Relaxed structures from a DFT study of the aqueous cleavage of the Ge-O bond of Ge(OH)F2-OGe(OH)3 (a cluster model of GeO2) by acid hydrolysis with H3O⁺; 3 further explicit waters

They can include metastable forms and fragments. Learned potentials proposed many of the starting structures.

The reactants' complex (2 F, 2 Ge, 13 H and 9 O atoms, charge +1, singlet), relaxed in B3LYP-D4 in a continuum of water:
26
pbc="F F F"
O 1.373 1.597 -1.346
Ge 0.515 1.897 0.175
O 0.833 3.57 0.634
O 1.128 0.689 1.303
O -1.252 1.744 -0.041
Ge -2.364 0.423 -0.244
O -1.895 -1.14 0.392
F -3.882 0.954 0.427
F -2.726 0.18 -1.928
O 0.12 -2.225 -1.031
O 2.115 -1.719 0.452
O -0.708 -0.715 2.736
O 0.395 -0.497 -2.863
H 1.451 2.39 -1.903
H 0.35 3.839 1.434
H 0.436 0.277 1.884
H -1.496 -1.054 1.309
H -0.666 -1.91 -0.501
H 0.955 -2.073 -0.431
H 0.223 -1.555 -1.82
H 2.942 -1.654 -0.051
H 1.898 -0.797 0.736
H -1.261 -0.274 3.401
H -0.314 -1.479 3.189
H 1.056 -0.747 -3.528
H 0.776 0.278 -2.385

The products' complex (2 F, 2 Ge, 13 H and 9 O atoms, charge +1, singlet), relaxed in B3LYP-D4 in a continuum of water:
26
pbc="F F F"
O -1.194 -1.709 -1.137
Ge -2.291 -0.958 0.053
O -1.666 -1.032 1.697
O -3.932 -1.614 0.029
O -2.421 0.691 -0.627
Ge 1.863 0.605 1.585
O 1.058 -0.983 1.547
F 3.544 0.676 2.119
F 1.247 0.95 3.243
O 2.667 0.319 -0.249
O 0.9 -0.282 -2.089
O -0.239 1.893 -1.308
O 1.15 2.087 0.872
H -0.98 -2.631 -0.915
H -0.676 -0.995 1.708
H -4.054 -2.34 0.664
H 1.253 -1.489 0.74
H 1.151 -0.522 -2.994
H -1.135 1.497 -1.027
H 3.424 -0.292 -0.27
H 0.23 1.124 -1.779
H 0.182 -0.903 -1.799
H 0.295 2.031 -0.453
H 0.669 2.596 1.547
H 2.034 0.036 -0.985
H -3.078 1.246 -0.173

An intermediate (2 F, 2 Ge, 13 H and 9 O atoms, charge +1, singlet), relaxed in B3LYP-D4 in a continuum of water:
26
pbc="F F F"
O 1.927 3.256 0.506
Ge 1.235 1.66 0.214
O 2.379 0.525 -0.559
O 0.89 0.964 1.823
O -0.123 1.716 -0.877
Ge -1.765 1.012 -0.996
O -2.645 1.356 -2.508
F -1.083 -0.522 -1.856
F -2.547 2.426 -0.111
O 0.699 -3.128 0.611
O -2.364 -0.126 0.286
O -0.598 -1.168 1.806
O 1.167 -1.576 -1.444
H 1.95 3.813 -0.291
H 3.215 0.405 -0.077
H 0.541 1.613 2.459
H -3.194 2.15 -2.395
H -0.112 -1.94 1.375
H 1.038 -2.224 -0.678
H 1.475 -3.459 1.095
H -2.943 0.356 0.9
H 0.159 -3.911 0.407
H -1.331 -0.833 1.165
H 0.044 -0.388 1.883
H 0.256 -1.174 -1.64
H 1.732 -0.803 -1.098

An intermediate (2 F, 2 Ge, 13 H and 9 O atoms, charge +1, singlet), relaxed in B3LYP-D4 in a continuum of water:
26
pbc="F F F"
O 2.435 2.542 1.532
Ge 1.241 1.623 0.613
O -0.431 1.939 1.165
O 1.258 1.918 -1.138
O 1.718 -0.057 0.751
Ge 0.975 -1.546 1.349
O -0.789 -1.852 1.505
F 1.164 -1.138 3.104
F 2.075 -2.913 1.509
O -2.381 0.019 -1.963
O 0.282 -0.31 -2.36
O -2.224 0.126 0.54
O 0.805 -2.106 -0.563
H 2.305 3.504 1.467
H -0.487 2.178 2.107
H 0.924 2.795 -1.393
H -1.742 -0.7 0.862
H 0.678 -0.504 -3.224
H -2.314 0.066 -0.506
H -1.445 -0.145 -2.244
H -1.596 0.884 0.759
H 0.594 -1.393 -1.261
H -1.043 -1.867 2.445
H 0.67 0.548 -2.056
H -2.892 -0.746 -2.272
H 0.221 -2.866 -0.728

An intermediate (2 F, 2 Ge, 13 H and 9 O atoms, charge +1, singlet), relaxed in B3LYP-D4 in a continuum of water:
26
pbc="F F F"
O 3.245 0.314 0.695
Ge 1.748 -0.05 -0.149
O 1.851 0.457 -1.839
O 1.314 -1.768 -0.33
O 0.344 0.823 0.596
Ge -0.545 0.153 2.224
O 1.013 -0.685 2.458
F -1.305 -0.481 3.74
F -0.699 1.828 2.757
O -1.884 -0.411 1.164
O -0.766 0.209 -2.793
O -1.059 2.223 -0.949
O -1.247 -1.603 -1.042
H 3.142 0.181 1.654
H 2.218 1.349 -1.96
H 1.357 -2.238 0.522
H 1.001 -1.322 3.191
H -0.968 0.074 -3.732
H -1.578 -1.122 -0.204
H -0.241 1.42 -0.042
H -2.59 -0.844 1.674
H 0.213 0.287 -2.714
H -1.952 2.338 -0.587
H -1.162 1.63 -1.729
H -0.301 -1.856 -0.817
H -1.15 -0.903 -1.79

An intermediate (2 F, 2 Ge, 13 H and 9 O atoms, charge +1, singlet), relaxed in B3LYP-D4 in a continuum of water:
26
pbc="F F F"
O 2.18 -1.431 0.195
Ge 0.982 -1.405 -1.13
O -0.127 -2.8 -0.976
O 1.936 -1.42 -2.618
O -0.056 -0.012 -1.011
Ge -1.654 0.308 -0.171
O -2.374 -1.565 -0.396
F -2.444 0.708 -1.753
F -3.212 0.756 0.656
O -0.955 -0.216 1.472
O 1.403 0.343 1.97
O 1.41 2.665 0.709
O -1.104 2.208 0.003
H 3.102 -1.503 -0.108
H 0.277 -3.634 -0.684
H 1.384 -1.429 -3.419
H -3.004 -1.633 -1.135
H 1.865 -0.317 1.367
H 1.543 3.472 1.234
H 0.366 0.12 1.824
H 2.02 2.737 -0.045
H 1.528 1.245 1.546
H -1.639 -2.221 -0.581
H -1.676 2.731 0.592
H -1.596 -0.099 2.191
H -0.15 2.392 0.266

An intermediate (2 F, 2 Ge, 13 H and 9 O atoms, charge +1, singlet), relaxed in B3LYP-D4 in a continuum of water:
26
pbc="F F F"
O 1.221 1.59 2.394
Ge -0.257 0.672 2.148
O -0.301 -0.523 3.434
O -1.747 1.635 1.972
O -0.266 -0.145 0.532
Ge -0.218 0.798 -1.173
O 0.69 2.108 -0.295
F -1.046 -0.626 -1.884
F -0.338 1.698 -2.729
O 1.465 -0.064 -1.686
O 1.498 -2.664 -1.808
O -0.002 -2.611 0.492
O -2.024 1.533 -0.676
H 1.403 2.047 1.545
H -1.166 -0.958 3.524
H -1.775 2.437 2.522
H 0.55 2.976 -0.704
H 1.076 -3.007 -2.613
H 0.508 -2.787 -0.335
H 1.498 -1.078 -1.745
H -0.852 -3.069 0.383
H 2.38 -3.071 -1.782
H -0.185 -1.211 0.519
H -2.259 2.348 -1.155
H 2.24 0.241 -1.182
H -2.093 1.73 0.303

An intermediate (2 F, 2 Ge, 13 H and 9 O atoms, charge +1, singlet), relaxed in B3LYP-D4 in a continuum of water:
26
pbc="F F F"
O -0.977 -0.654 -3.375
Ge 0.014 -0.772 -1.918
O 1.769 -0.609 -2.243
O -0.337 -2.363 -1.207
O -0.335 0.498 -0.773
Ge 0.607 1.568 0.342
O -1.029 1.938 1.306
F 1.507 2.501 1.598
F 0.417 3.043 -0.669
O 1.031 -0.009 1.454
O -0.693 -1.933 1.451
O -2.558 0.015 1.822
O 2.375 1.224 -0.514
H -0.832 0.174 -3.864
H 2.236 -1.439 -2.439
H -0.941 -2.902 -1.745
H -2.001 -0.792 1.691
H -0.635 -2.272 0.524
H -3.28 -0.054 1.177
H 0.357 -0.774 1.5
H -1.679 1.136 1.511
H -0.538 -2.686 2.042
H -0.895 2.441 2.127
H 2.755 2.016 -0.935
H 1.329 0.199 2.356
H 2.333 0.502 -1.218
